Relaxed surfaces of SrCa3Ge2Al2O12 (P-4m2)

Miller indices refer to the conventional cell with roughly a = 5.3 Å, c = 7.5 Å. A slab's termination, or an adsorbate's site, needn't be the most stable one. Unless it was free, the lattice is the bulk crystal's, which may come from another functional.

A (210) slab (10 Al, 15 Ca, 10 Ge, 60 O and 5 Sr atoms, net moment 5 μB), relaxed in r2SCAN+rVV10 with the first 36 atoms held:
100
Lattice="7.4691 0 0 0 11.8153 0 0 0 27.2271" pbc="T T F"
Ca 0 1.182 11.836
Ca 3.735 1.182 11.836
O 0.005 7.089 11.836
Ge 1.878 7.089 11.836
O 3.732 7.089 11.836
Al 5.59 7.089 11.836
O 1.894 2.94 12.426
O 5.575 2.942 12.418
O 1.894 8.853 12.438
O 5.575 8.861 12.441
Sr 0 4.726 13.017
Ca 3.735 4.726 13.017
Al 1.879 10.634 13.017
O 3.737 10.634 13.017
Ge 5.591 10.634 13.017
O 7.464 10.634 13.017
O 1.894 0.599 13.596
O 5.575 0.591 13.594
O 1.894 6.513 13.608
O 5.575 6.51 13.616
O 0.005 2.363 14.199
Ge 1.878 2.363 14.199
O 3.732 2.363 14.199
Al 5.59 2.363 14.199
Ca 0 8.271 14.199
Ca 3.735 8.271 14.199
O 1.894 4.127 14.801
O 5.575 4.135 14.804
O 1.894 10.029 14.789
O 5.575 10.031 14.781
Sr 0 0 15.38
Ca 3.735 0 15.38
Al 1.879 5.908 15.38
O 3.737 5.908 15.38
Ge 5.591 5.908 15.38
O 7.464 5.908 15.38
O 6.678 7.991 7.231
O 3.678 7.91 7.844
O 1.929 1.078 7.856
O 0.353 7.7 8.135
Sr 0.038 2.545 8.386
Al 2.047 8.409 8.427
Ge 5.302 8.401 8.369
Ca 3.639 2.487 8.643
O 1.956 10.071 8.788
O 1.913 4.2 8.897
O 5.536 4.231 8.88
O 5.432 10.027 8.931
O 7.415 0.026 9.377
Ge 1.876 11.791 9.377
O 3.764 0.165 9.481
Al 5.579 11.762 9.61
Ca 3.719 5.774 9.665
Ca 7.467 5.832 9.651
O 5.591 7.482 9.847
O 5.618 1.792 9.876
O 1.979 7.591 9.98
O 1.815 1.776 10.064
Ge 5.593 3.563 10.643
Sr 0.013 9.482 10.648
O 3.731 3.501 10.714
Al 1.856 3.59 10.677
O 7.453 3.563 10.67
Ca 3.685 9.596 10.872
O 1.881 11.222 11.181
O 1.892 5.332 11.274
O 5.561 5.321 11.276
O 5.585 11.249 11.293
O 1.874 1.789 15.937
O 1.89 7.675 15.941
O 5.565 7.659 15.949
O 5.584 1.84 16.059
Ca 7.415 3.432 16.34
Ca 3.756 3.459 16.439
O 0.001 9.449 16.518
Al 5.583 9.4 16.526
O 3.721 9.492 16.5
Ge 1.868 9.428 16.571
O 5.584 11.23 17.131
O 5.661 5.328 17.219
O 1.835 11.216 17.34
O 1.926 5.464 17.362
Al 1.852 1.247 17.616
Ca 3.73 7.184 17.587
Sr 7.451 7.183 17.718
O 0.015 1.106 17.82
O 3.676 1.063 17.768
Ge 5.57 1.216 17.848
O 1.86 2.939 18.314
O 1.917 8.822 18.348
O 5.556 8.86 18.323
O 5.51 2.891 18.503
Ca 3.799 10.498 18.599
Ca 7.359 10.553 18.588
Al 5.72 4.546 18.791
Ge 1.632 4.553 18.843
O 4.12 5.395 19.19
O 5.572 0.036 19.322
O 7.422 4.971 19.302
O 2.945 5.043 20.023

A (210) slab (10 Al, 15 Ca, 10 Ge, 60 O and 5 Sr atoms, net moment 6.2 μB), relaxed in r2SCAN+rVV10 with the first 34 atoms held:
100
Lattice="7.4691 0 0 0 11.8153 0 0 0 28.3829" pbc="T T F"
O 1.894 2.94 12.426
O 5.575 2.942 12.418
O 1.894 8.853 12.438
O 5.575 8.861 12.441
Sr 0 4.726 13.017
Ca 3.735 4.726 13.017
Al 1.879 10.634 13.017
O 3.737 10.634 13.017
Ge 5.591 10.634 13.017
O 7.464 10.634 13.017
O 1.894 0.599 13.596
O 5.575 0.591 13.594
O 1.894 6.513 13.608
O 5.575 6.51 13.616
O 0.005 2.363 14.199
Ge 1.878 2.363 14.199
O 3.732 2.363 14.199
Al 5.59 2.363 14.199
Ca 0 8.271 14.199
Ca 3.735 8.271 14.199
O 1.894 4.127 14.801
O 5.575 4.135 14.804
O 1.894 10.029 14.789
O 5.575 10.031 14.781
Sr 0 0 15.38
Ca 3.735 0 15.38
Al 1.879 5.908 15.38
O 3.737 5.908 15.38
Ge 5.591 5.908 15.38
O 7.464 5.908 15.38
O 1.894 1.786 15.971
O 5.575 1.784 15.979
O 1.894 7.688 15.959
O 5.575 7.68 15.957
O 2.202 1.176 7.897
Sr 0.06 2.423 8.378
Ca 3.629 2.886 8.536
O 1.274 10.437 8.576
O 1.819 4.228 8.892
O 5.6 4.226 8.857
O 7.071 0.106 9.029
O 3.899 11.213 9.218
Ge 2.178 11.781 9.338
Al 5.454 0.104 9.676
Ca 0.015 5.835 9.701
Ca 3.725 5.965 9.762
O 5.203 1.818 9.911
O 2.074 1.712 10.039
O 5.531 7.615 10.039
O 1.95 7.613 10.05
Sr 0.056 9.444 10.541
O 7.436 3.312 10.647
Ge 5.573 3.561 10.635
Al 1.849 3.598 10.678
O 3.713 3.762 10.72
Ca 3.719 9.347 10.828
O 1.908 11.214 11.106
O 5.708 5.327 11.246
O 5.63 11.192 11.241
O 1.74 5.324 11.284
Ge 1.851 7.108 11.836
Al 5.617 7.116 11.843
O 3.734 7.009 11.889
O 0 7.158 11.866
Ca 0.066 1.168 11.967
Ca 3.711 1.246 12.019
Ca 3.753 3.504 16.482
Ca 7.403 3.477 16.536
Al 5.594 9.422 16.488
Ge 1.882 9.432 16.553
O 3.737 9.489 16.577
O 0.011 9.395 16.676
O 5.49 5.326 17.149
O 1.995 5.341 17.178
O 5.625 11.187 17.194
O 1.815 11.18 17.428
Ca 3.729 7.027 17.459
Al 1.868 1.28 17.652
Sr 7.461 7.031 17.737
O 3.692 1.023 17.752
O 0.02 1.182 17.801
Ge 5.577 1.239 17.812
O 1.964 2.928 18.427
O 5.486 2.949 18.355
O 2.08 8.742 18.415
O 5.516 8.872 18.551
Ca 3.779 10.586 18.649
Ca 7.38 10.574 18.716
Ge 1.809 4.665 18.831
Al 5.615 4.67 18.819
O 7.457 4.662 18.848
O 3.714 4.53 19.189
O 5.591 0.102 19.329
O 5.44 6.337 19.587
O 1.943 6.246 19.716
Al 2.07 7.938 19.981
Ge 5.291 7.985 20.074
O 0.366 8.681 20.186
O 3.671 8.453 20.615
O 6.705 8.462 21.134

A (211) slab (10 Al, 15 Ca, 10 Ge, 60 O and 5 Sr atoms, net moment 5.5 μB), relaxed in r2SCAN+rVV10 with the first 42 atoms held:
100
Lattice="9.1492 0 0 -3.0459 10.1168 0 0 0 27.7928" pbc="T T F"
Al 6.089 4.606 11.642
Al 4.586 9.653 11.649
O 8.414 1.143 12.206
O 3.785 1.153 12.193
Ca 3.049 3.68 12.209
O 7.628 3.678 12.211
O 2.316 6.209 12.217
O 6.836 6.224 12.214
Ca 1.526 8.739 12.209
O 6.103 8.737 12.21
Ge 0.007 2.755 12.775
Ge -1.533 7.824 12.769
O 1.521 1.842 13.335
Sr 6.098 1.841 13.335
O 5.318 4.394 13.335
O -0.004 6.902 13.334
Ca 4.575 6.899 13.335
O -0.779 9.44 13.314
O 3.828 9.403 13.343
O 0.776 4.352 13.354
Al 3.038 0.927 13.895
Al 1.534 5.974 13.902
O 6.836 7.591 14.446
O 4.576 -0.001 14.464
Ca 9.146 0.002 14.462
O -0.735 2.53 14.47
O 3.785 2.546 14.467
O 3.051 5.059 14.463
Ca 7.623 5.06 14.462
O 2.316 7.582 14.459
Ge 4.565 4.146 15.022
Ge 3.059 9.194 15.028
O 2.267 0.716 15.588
O 6.873 0.673 15.607
Ca 1.523 3.221 15.588
O 6.093 3.223 15.587
O 0.776 5.725 15.596
O 5.318 5.761 15.567
Sr 0 8.279 15.588
O 4.572 8.281 15.588
Al 6.089 7.365 16.148
Al 7.631 2.295 16.155
O 5.919 10.109 6.731
O 4.736 9.534 6.803
Ge 0.635 0.188 8.421
O -1.252 8.986 8.42
O 0.951 1.908 8.456
O 5.624 1.781 8.921
Sr 3.115 9.367 8.854
O 4.107 6.393 8.953
Ca 4.817 4.066 9.071
Al 1.69 3.107 9.59
Al 0.043 8.513 9.577
O 1.459 7.436 9.663
O 5.552 9.946 9.66
O 2.032 4.83 9.763
O 6.808 4.839 9.918
O 0.818 9.99 9.922
O 3.23 2.487 9.95
Ca 7.513 2.361 10.21
Ca 6 7.231 10.201
Ge 2.915 6.418 10.405
Ge 4.632 1.427 10.484
O 3.813 8.062 10.937
O 6.179 0.462 11.044
O 0.67 2.889 10.985
O 4.457 5.462 11.039
O -0.871 8.027 10.971
Sr -0.075 5.493 11.114
O 5.362 2.992 11.175
Ca 1.525 0.479 11.444
Ca 3.048 6.417 16.341
Ca 4.688 1.43 16.519
O -0.835 3.945 16.609
O 3.827 4.016 16.749
O 0.14 1.482 16.792
O -1.563 6.484 16.763
O 2.357 9.081 16.843
O -2.325 8.981 16.89
Ge -0.023 5.448 17.314
Ge 1.696 0.482 17.412
Ca 4.662 9.808 17.619
Sr 6.113 4.537 17.754
O 6.884 2.033 17.875
O 1.312 4.257 17.862
O 0.891 6.933 17.869
O 2.763 1.969 18.002
O 5.162 7.097 18.083
Al 2.897 3.728 18.185
Al 1.496 8.494 18.242
O -0.033 9.413 18.207
O 0.489 0.611 18.844
Ca -0.305 2.843 18.752
Ca -1.541 7.596 18.753
O -0.965 5.213 18.916
O 3.667 5.009 19.253
Ge 3.986 6.74 19.331
O 2.85 8.072 19.373
O 6.175 7.352 20.776
O 4.942 6.924 20.955

A (111) slab (8 Al, 12 Ca, 8 Ge, 48 O and 4 Sr atoms, net moment 7.3 μB), relaxed in r2SCAN+rVV10 with the first 24 atoms held:
80
Lattice="7.4726 0 0 3.7363 8.3515 0 0 0 28.7709" pbc="T T F"
Ca 3.736 3.337 12.715
Sr 7.473 3.337 12.715
O 5.604 7.51 12.713
O 9.341 7.515 12.716
Al 1.868 0.821 13.545
O 3.741 0.813 13.526
Ge 5.604 0.822 13.545
O 7.468 0.801 13.55
O 5.591 5.032 13.558
O 9.354 5.029 13.566
O 1.868 2.506 14.388
O 5.604 2.496 14.383
Ca 3.736 6.677 14.385
Ca 7.473 6.677 14.385
O 3.732 4.201 15.221
Al 5.604 4.181 15.226
O 7.477 4.189 15.245
Ge 9.341 4.18 15.226
O 5.591 8.321 15.213
O 9.354 8.325 15.205
Sr 3.736 1.665 16.056
Ca 7.473 1.665 16.056
O 5.604 5.844 16.058
O 9.341 5.838 16.055
O 10.348 7.873 7.414
O 4.86 6.614 7.519
Ca 7.405 1.681 7.947
O 7.518 7.172 8.343
O 5.978 3.319 8.637
O 1.686 3.458 8.581
Al 5.825 7.527 8.678
Ge 9.191 7.62 8.661
O 1.67 0.801 9.145
Sr 3.825 4.837 9.104
O 5.63 0.723 9.608
Ca 7.558 4.906 9.554
O 9.552 6.444 9.945
Ge 1.917 2.473 10.097
O 3.723 2.446 10.186
O 7.429 2.485 10.238
O 5.537 6.68 10.189
Al 5.536 2.46 10.261
O 1.898 4.11 11.112
O 5.554 4.183 11.069
Ca 3.755 8.328 11.197
Ca 3.745 0.089 11.259
O 1.836 1.557 11.752
O 7.495 5.914 11.775
O 5.558 1.692 11.932
Ge 5.593 5.848 11.871
Al 9.381 5.822 11.873
O 3.74 5.9 11.942
O 1.817 3.308 16.854
O 7.476 7.442 16.922
O 3.707 7.46 16.943
Ge 5.6 7.493 16.874
Al 9.323 7.515 16.871
O 5.695 3.454 17.036
Ca 3.734 4.952 17.482
Ca 7.491 5.007 17.544
O 5.606 0.874 17.735
O 1.916 0.776 17.766
Al 1.934 2.546 18.527
O 3.751 2.631 18.537
O 5.565 6.529 18.523
O 7.506 2.473 18.634
Ge 5.561 2.579 18.665
O 9.158 6.88 18.883
O 9.256 4.279 19.224
Sr 0.029 0.008 19.331
Ca 3.66 0.059 19.333
O 5.842 4.089 19.79
O 5.542 1.353 20.062
Al 5.442 5.756 20.094
O 1.631 1.731 20.211
Ge 9.533 5.726 20.171
O 3.755 6.045 20.537
Ca 7.729 3.42 20.861
O 6.581 6.803 20.946
O 8.455 5.49 21.501

A (102) slab (8 Al, 12 Ca, 8 Ge, 48 O and 4 Sr atoms, net moment 7.4 μB), relaxed in r2SCAN+rVV10 with the first 24 atoms held:
80
Lattice="5.2839 0 0 0 12.9409 0 0 0 27.6388" pbc="T T F"
O 1.334 2.173 12.307
O 3.95 2.173 12.307
O 1.328 8.618 12.26
O 3.956 8.618 12.26
Al 2.642 7.537 13.042
O 0 10.776 13.047
Ge 2.642 1.08 13.06
O 0 4.311 13.054
Ca 2.642 4.309 13.051
Ca 2.642 10.779 13.051
O 1.334 0.005 13.839
O 3.95 0.005 13.839
O 1.328 6.44 13.799
O 3.956 6.44 13.799
O 2.642 2.15 14.574
Ca 0 2.151 14.576
Ge 0 5.381 14.568
Sr 0 8.622 14.576
O 2.642 8.625 14.581
Al 0 11.864 14.586
O 1.328 4.303 15.31
O 3.956 4.303 15.31
O 1.334 10.799 15.357
O 3.95 10.799 15.357
O 0.076 1.982 7.253
O 4.987 8.668 7.626
Sr 0.03 4.143 8.377
Ge 0.046 0.985 8.611
Ca 0.047 10.705 8.647
Al 0.042 7.369 8.746
O 2.338 10.482 8.721
O 2.832 3.966 8.755
O 1.452 6.376 8.83
O 4.112 12.696 8.974
O 1.479 0.133 9.162
O 4.053 6.34 9.248
Ge 2.594 5.414 9.933
Al 2.701 11.884 9.929
O 5.161 2.144 9.991
O 0.141 8.597 9.989
Ca 2.627 2.135 10.234
Ca 2.686 8.639 10.186
O 1.172 4.413 10.716
O 4.016 10.716 10.703
O 1.365 10.788 10.749
O 3.808 4.261 10.845
O 2.563 6.513 11.418
O 2.719 0.019 11.479
Al 5.272 3.235 11.544
Ge 0.006 9.698 11.567
Sr 0.022 12.915 11.586
Ca 5.269 6.392 11.676
Ca 2.614 0.032 15.929
Ca 2.644 6.487 15.939
Al 2.636 3.236 16.063
Ge 2.624 9.704 16.072
O 5.194 6.448 16.151
O 0.154 12.926 16.183
O 3.934 2.048 16.907
O 1.315 2.216 16.905
O 3.827 8.6 16.948
O 1.231 8.66 16.857
Ca 5.266 10.76 17.429
Sr 0.052 4.362 17.57
O 2.771 4.377 17.572
O 2.479 10.811 17.648
Ge 0.086 1.005 17.719
Al 5.239 7.542 17.688
O 1.383 6.546 18.408
O 4.277 12.678 18.488
O 1.571 0.339 18.668
O 4.019 6.592 18.785
O 0.262 8.946 18.9
Al 2.741 12.025 18.895
O 4.936 2.324 18.965
Ge 2.659 5.496 18.984
Ca 2.574 8.65 18.97
Ca 2.616 2.399 19.052
O 2.712 10.707 20.05
O 2.38 4.358 20.206
